Relaxed crystal structures

Ba5(BO3)3F (Pnma), relaxed in r2SCAN:
{"group": "Pnma", "cell": {"a": 7.634, "b": 14.835, "c": 10.304}, "sites": [["Ba", "4c", 0.2125, 0.25, 0.021], ["Ba", "8d", 0.0258, 0.6103, 0.2525], ["Ba", "8d", 0.2463, 0.1194, 0.3739], ["B", "4c", 0.2212, 0.25, 0.6145], ["B", "8d", 0.1986, 0.0403, 0.0602], ["O", "4c", 0.067, 0.25, 0.5452], ["O", "4c", 0.2194, 0.25, 0.7493], ["O", "4c", 0.3801, 0.25, 0.5507], ["O", "8d", 0.0919, 0.0892, 0.1429], ["O", "8d", 0.2211, 0.0374, 0.6048], ["O", "8d", 0.2252, 0.0681, 0.9332], ["F", "4c", 0.3958, 0.25, 0.2356]]}

Ba6Tb2Al4O15 (P2/c), relaxed in r2SCAN:
{"group": "P2/c", "cell": {"a": 7.847, "b": 5.92, "c": 18.39, "beta": 91.56}, "sites": [["Ba", "2e", 0, 0.227, 0.25], ["Ba", "2f", 0.5, 0.178, 0.25], ["Ba", "4g", 0.0296, 0.2484, 0.5904], ["Ba", "4g", 0.4982, 0.2554, 0.5824], ["Tb", "4g", 0.2468, 0.2491, 0.4106], ["Al", "4g", 0.2214, 0.2682, 0.7675], ["Al", "4g", 0.247, 0.2474, 0.0566], ["O", "2e", 0, 0.7092, 0.25], ["O", "4g", 0.0568, 0.2624, 0.1072], ["O", "4g", 0.2346, -0.0012, 0.0026], ["O", "4g", 0.2356, 0.4823, 0.9957], ["O", "4g", 0.2454, 0.0488, 0.833], ["O", "4g", 0.2718, 0.4747, 0.3108], ["O", "4g", 0.3088, 0.1807, 0.6868], ["O", "4g", 0.4598, 0.2534, 0.0924]]}

Ba4PtTi3O12 (P3m1), relaxed in r2SCAN:
{"group": "P3m1", "cell": {"a": 5.726, "c": 28.18}, "sites": [["Ba", "1a", 0, 0, 0], ["Ba", "1a", 0, 0, 0.1527], ["Ba", "1a", 0, 0, 0.4952], ["Ba", "1a", 0, 0, 0.6538], ["Ba", "1b", "1/3", "2/3", 0.2489], ["Ba", "1b", "1/3", "2/3", 0.4066], ["Ba", "1b", "1/3", "2/3", 0.7508], ["Ba", "1b", "1/3", "2/3", 0.9059], ["Ba", "1c", "2/3", "1/3", 0.0767], ["Ba", "1c", "2/3", "1/3", 0.3275], ["Ba", "1c", "2/3", "1/3", 0.5731], ["Ba", "1c", "2/3", "1/3", 0.8288], ["Pt", "1a", 0, 0, 0.3718], ["Pt", "1a", 0, 0, 0.8737], ["Pt", "1b", "1/3", "2/3", 0.533], ["Ti", "1a", 0, 0, 0.2754], ["Ti", "1a", 0, 0, 0.777], ["Ti", "1b", "1/3", "2/3", 0.0282], ["Ti", "1b", "1/3", "2/3", 0.1235], ["Ti", "1b", "1/3", "2/3", 0.6265], ["Ti", "1c", "2/3", "1/3", 0.1997], ["Ti", "1c", "2/3", "1/3", 0.4506], ["Ti", "1c", "2/3", "1/3", 0.7011], ["Ti", "1c", "2/3", "1/3", 0.9517], ["O", "3d", 0.1517, 0.8483, 0.3255], ["O", "3d", 0.1516, 0.8484, 0.8271], ["O", "3d", 0.1808, 0.8192, 0.5806], ["O", "3d", 0.1844, 0.8156, 0.0781], ["O", "3d", 0.5007, 0.4993, 0.9941], ["O", "3d", 0.5011, 0.4989, 0.6641], ["O", "3d", 0.5021, 0.4979, 0.1621], ["O", "3d", 0.5028, 0.4972, 0.4928], ["O", "3d", 0.8291, 0.1709, 0.4129], ["O", "3d", 0.8296, 0.1704, 0.9145], ["O", "3d", 0.8331, 0.1669, 0.2417], ["O", "3d", 0.833, 0.167, 0.7433]]}

Ba4PtTi3O12 (R-3m), relaxed in r2SCAN:
{"group": "R-3m", "cell": {"a": 5.731, "c": 28.617}, "sites": [["Ba", "6c", 0, 0, 0.1297], ["Ba", "6c", 0, 0, 0.2851], ["Pt", "3b", 0, 0, 0.5], ["Ti", "3a", 0, 0, 0], ["Ti", "6c", 0, 0, 0.4064], ["O", "18h", 0.4864, 0.5136, 0.1206], ["O", "18h", 0.5008, 0.4992, 0.2945]]}

Ba4PtTi3O12 (R-3m), relaxed in PBEsol:
{"group": "R-3m", "cell": {"a": 5.689, "c": 28.443}, "sites": [["Ba", "6c", 0, 0, 0.1299], ["Ba", "6c", 0, 0, 0.285], ["Pt", "3b", 0, 0, 0.5], ["Ti", "3a", 0, 0, 0], ["Ti", "6c", 0, 0, 0.4066], ["O", "18h", 0.488, 0.512, 0.1208], ["O", "18h", 0.5008, 0.4992, 0.2944]]}

BaSi2O5 (Pnma), no spin, relaxed in r2SCAN:
{"group": "Pnma", "cell": {"a": 13.559, "b": 7.699, "c": 4.632}, "sites": [["Ba", "4c", 0.0437, 0.25, 0.7845], ["Si", "8d", 0.3166, 0.0481, 0.8622], ["O", "4c", 0.3383, 0.25, 0.9554], ["O", "8d", 0.281, -0.0541, 0.1543], ["O", "8d", 0.4135, 0.9625, 0.7382]]}
